Relaxed structures: R-3m KSmS2(10-14) on P63/mmc MoSe2(0001)

3 cells of KSmS2(10-14) on 11 of MoSe2(0001), with [20-2-1] along [5-4-10]; the film is strained by +1.9% and −4.6% in the plane and +0.7% along its normal. The learned potential PET-MAD placed the film on the substrate, for up to three pairs of terminations. DFT then relaxed up to 6 Å on each side of the interface, with the rest of the substrate held and the rest of the film rigid, and the same atoms of each slab alone.

The interface (21 K, 44 Mo, 42 S, 88 Se and 21 Sm atoms), relaxed in r2SCAN+rVV10:
216
Lattice="-1.655 8.5995 0 -11.5849 -2.8665 0 0 0 57.6" pbc="T T F"
Se -9.925 -1.911 6.659
Se -11.58 0.955 6.659
Se -8.27 0.955 6.659
Se -4.96 0.955 6.659
Se -1.65 0.955 6.659
Se -9.925 3.822 6.659
Se -6.615 3.822 6.659
Se -3.305 3.822 6.659
Se -8.27 6.688 6.659
Se -4.96 6.688 6.659
Se -1.65 6.688 6.659
Mo -11.582 -0.956 8.314
Mo -8.272 -0.956 8.314
Mo -4.962 -0.956 8.314
Mo -9.927 1.91 8.314
Mo -6.617 1.91 8.314
Mo -3.307 1.91 8.314
Mo -11.582 4.777 8.314
Mo -8.272 4.777 8.314
Mo -4.962 4.777 8.314
Mo -1.652 4.777 8.314
Mo -3.307 7.643 8.314
Se -9.928 -1.912 9.963
Se -11.582 0.954 9.963
Se -8.273 0.954 9.963
Se -4.963 0.954 9.963
Se -1.653 0.954 9.963
Se -9.928 3.821 9.963
Se -6.617 3.821 9.963
Se -3.308 3.821 9.963
Se -8.273 6.687 9.963
Se -4.963 6.687 9.963
Se -1.653 6.687 9.963
Se -11.585 -0.955 13.248
Se -8.275 -0.956 13.248
Se -4.965 -0.955 13.248
Se -9.93 1.911 13.248
Se -6.62 1.911 13.248
Se -3.31 1.911 13.248
Se -11.585 4.777 13.248
Se -8.275 4.778 13.248
Se -4.965 4.777 13.248
Se -1.655 4.777 13.248
Se -3.31 7.644 13.248
Mo -9.93 -1.911 14.907
Mo -11.585 0.956 14.907
Mo -8.275 0.956 14.907
Mo -4.965 0.956 14.907
Mo -1.655 0.956 14.907
Mo -9.93 3.822 14.907
Mo -6.62 3.822 14.907
Mo -3.31 3.822 14.907
Mo -8.275 6.689 14.907
Mo -4.965 6.689 14.907
Mo -1.655 6.689 14.907
Se -11.585 -0.955 16.566
Se -8.275 -0.956 16.566
Se -4.965 -0.955 16.566
Se -9.93 1.911 16.566
Se -6.62 1.911 16.566
Se -3.31 1.911 16.566
Se -11.585 4.777 16.566
Se -8.275 4.778 16.566
Se -4.965 4.777 16.566
Se -1.655 4.777 16.566
Se -3.31 7.644 16.566
Se -9.93 -1.911 19.811
Se -11.585 0.956 19.811
Se -8.275 0.956 19.811
Se -4.965 0.956 19.811
Se -1.655 0.956 19.811
Se -9.93 3.822 19.811
Se -6.62 3.822 19.811
Se -3.31 3.822 19.811
Se -8.275 6.689 19.811
Se -4.965 6.689 19.811
Se -1.655 6.689 19.811
Mo -11.585 -0.955 21.47
Mo -8.275 -0.956 21.47
Mo -4.965 -0.955 21.47
Mo -9.93 1.911 21.47
Mo -6.62 1.911 21.47
Mo -3.31 1.911 21.47
Mo -11.585 4.777 21.47
Mo -8.275 4.778 21.47
Mo -4.965 4.777 21.47
Mo -1.655 4.777 21.47
Mo -3.31 7.644 21.47
Se -9.93 -1.911 23.129
Se -11.585 0.956 23.129
Se -8.275 0.956 23.129
Se -4.965 0.956 23.129
Se -1.655 0.956 23.129
Se -9.93 3.822 23.129
Se -6.62 3.822 23.129
Se -3.31 3.822 23.129
Se -8.275 6.689 23.129
Se -4.965 6.689 23.129
Se -1.655 6.689 23.129
Se -11.584 -0.943 26.388
Se -8.281 -0.949 26.375
Se -4.966 -0.948 26.356
Se -9.941 1.916 26.39
Se -6.634 1.911 26.362
Se -3.309 1.918 26.367
Se -11.598 4.784 26.386
Se -8.292 4.778 26.362
Se -4.964 4.783 26.361
Se -1.65 4.787 26.391
Se -3.309 7.659 26.377
Mo -9.929 -1.906 28.039
Mo -8.277 0.96 28.037
Mo -4.973 0.963 28.017
Mo -1.663 0.969 28.037
Mo -9.941 3.833 28.039
Mo -6.629 3.827 28.009
Mo -3.317 3.823 28.025
Mo -8.27 6.689 28.012
Mo -4.972 6.698 28.016
Mo -1.669 6.701 28.047
Mo -11.586 0.96 28.055
Se -11.583 -0.961 29.703
Se -8.251 -0.96 29.685
Se -4.965 -0.944 29.673
Se -9.923 1.926 29.702
Se -6.618 1.924 29.673
Se -3.33 1.913 29.686
Se -11.601 4.787 29.704
Se -8.272 4.785 29.679
Se -4.979 4.785 29.666
Se -1.674 4.783 29.697
Se -3.34 7.663 29.694
K -11.7 1.97 32.831
K -7.848 2.923 32.818
K -3.969 3.875 32.831
S -9.395 -0.003 32.867
S -5.509 0.945 32.854
S -1.661 1.89 32.856
Sm -10.893 -2.281 33.129
Sm -7.037 -1.312 33.126
Sm -3.164 -0.381 33.12
S -6.327 5.828 33.138
S -10.172 4.884 33.153
S -2.445 6.777 33.161
S -10.885 -2.39 35.841
S -7.023 -1.431 35.838
S -3.163 -0.483 35.834
Sm -10.176 4.764 35.943
Sm -6.316 5.716 35.937
Sm -2.453 6.672 35.946
K -9.35 0.518 35.966
K -5.488 1.471 35.957
K -1.628 2.426 35.958
S -11.682 2.411 36.123
S -7.823 3.366 36.12
S -3.962 4.321 36.121
S -10.167 4.772 38.779
S -6.306 5.728 38.779
S -2.444 6.683 38.779
K -10.88 -1.906 38.946
K -7.019 -0.951 38.946
K -3.157 0.005 38.946
Sm -11.708 2.393 38.947
Sm -7.847 3.349 38.947
Sm -3.985 4.304 38.947
S -9.386 0.97 39.114
S -5.525 1.926 39.114
S -1.663 2.881 39.114
S -11.728 2.371 41.784
S -7.866 3.326 41.784
S -4.005 4.282 41.784
Sm -9.407 0.947 41.951
Sm -5.546 1.902 41.951
Sm -1.684 2.858 41.951
K -10.234 5.247 41.951
K -6.372 6.203 41.951
K -2.511 7.158 41.951
S -10.947 -1.432 42.118
S -7.085 -0.476 42.118
S -3.224 0.479 42.118
S -9.427 0.924 44.788
S -5.565 1.88 44.788
S -1.703 2.835 44.788
Sm -10.968 -1.455 44.956
Sm -7.106 -0.499 44.956
Sm -3.245 0.456 44.956
K -11.795 2.846 44.955
K -7.933 3.801 44.955
K -4.071 4.756 44.955
S -10.301 5.722 45.123
S -6.439 6.677 45.123
S -2.578 7.633 45.123
S -10.986 -1.481 47.715
S -7.124 -0.526 47.715
S -3.263 0.43 47.715
K -9.461 1.419 47.908
K -5.599 2.374 47.908
K -1.738 3.33 47.908
Sm -10.3 5.767 47.895
Sm -6.439 6.723 47.895
Sm -2.577 7.678 47.895
S -11.806 3.414 47.975
S -7.945 4.37 47.975
S -4.083 5.325 47.975
Sm -11.796 3.292 50.62
Sm -7.935 4.248 50.62
Sm -4.073 5.203 50.62
S -10.287 5.655 50.649
S -6.425 6.61 50.649
S -2.563 7.566 50.649
K -10.985 -0.927 50.978
K -7.123 0.029 50.978
K -3.261 0.984 50.978
S -9.466 2.059 51.003
S -5.605 3.015 51.003
S -1.743 3.97 51.003

The strained slab of R-3m KSmS2(10-14) alone (21 K, 42 S and 21 Sm atoms), relaxed in r2SCAN+rVV10:
84
Lattice="-1.655 8.5995 0 -11.5849 -2.8665 0 0 0 32" pbc="T T F"
S -9.402 0.042 6.854
S -5.54 0.998 6.853
K -11.736 2.011 6.858
S -1.678 1.953 6.853
K -7.875 2.965 6.862
K -4.013 3.923 6.855
Sm -10.92 -2.202 7.216
Sm -7.058 -1.247 7.216
Sm -3.196 -0.291 7.216
S -10.21 4.944 7.179
S -6.348 5.9 7.179
S -2.486 6.855 7.179
S -10.912 -2.326 9.91
S -7.05 -1.371 9.91
S -3.188 -0.415 9.91
K -9.378 0.581 10.002
K -5.516 1.538 10.002
K -1.656 2.493 10
Sm -10.202 4.819 9.988
Sm -6.34 5.774 9.988
Sm -2.478 6.729 9.988
S -11.71 2.474 10.159
S -7.848 3.43 10.159
S -3.987 4.385 10.159
S -10.194 4.851 12.828
S -6.333 5.806 12.828
S -2.471 6.762 12.828
K -10.907 -1.828 12.995
K -7.046 -0.872 12.995
K -3.184 0.083 12.995
Sm -11.736 2.471 12.995
Sm -7.874 3.427 12.995
Sm -4.012 4.382 12.995
S -9.414 1.048 13.162
S -5.552 2.004 13.162
S -1.691 2.959 13.162
S -11.755 2.449 15.833
S -7.893 3.404 15.833
S -4.032 4.36 15.833
Sm -9.434 1.025 16
Sm -5.573 1.981 16
Sm -1.711 2.936 16
K -10.261 5.325 16
K -6.4 6.281 16
K -2.538 7.236 16
S -10.974 -1.353 16.167
S -7.113 -0.398 16.167
S -3.251 0.558 16.167
S -9.454 1.003 18.837
S -5.592 1.958 18.837
S -1.731 2.914 18.837
Sm -10.995 -1.377 19.005
Sm -7.133 -0.421 19.005
Sm -3.272 0.534 19.005
K -11.822 2.924 19.004
K -7.96 3.879 19.004
K -4.098 4.835 19.004
S -10.328 5.8 19.172
S -6.466 6.755 19.172
S -2.605 7.711 19.172
S -11.013 -1.403 21.764
S -7.152 -0.447 21.764
S -3.29 0.508 21.764
Sm -10.328 5.845 21.944
Sm -6.466 6.801 21.944
Sm -2.604 7.756 21.944
K -9.488 1.497 21.957
K -5.626 2.452 21.957
K -1.765 3.408 21.957
S -11.834 3.492 22.024
S -7.972 4.448 22.024
S -4.11 5.403 22.024
Sm -11.824 3.37 24.669
Sm -7.962 4.326 24.669
Sm -4.1 5.281 24.669
S -10.314 5.733 24.698
S -6.452 6.689 24.698
S -2.591 7.644 24.698
K -11.012 -0.849 25.027
K -7.15 0.107 25.027
K -3.289 1.062 25.027
S -9.493 2.137 25.052
S -5.632 3.093 25.052
S -1.77 4.048 25.052
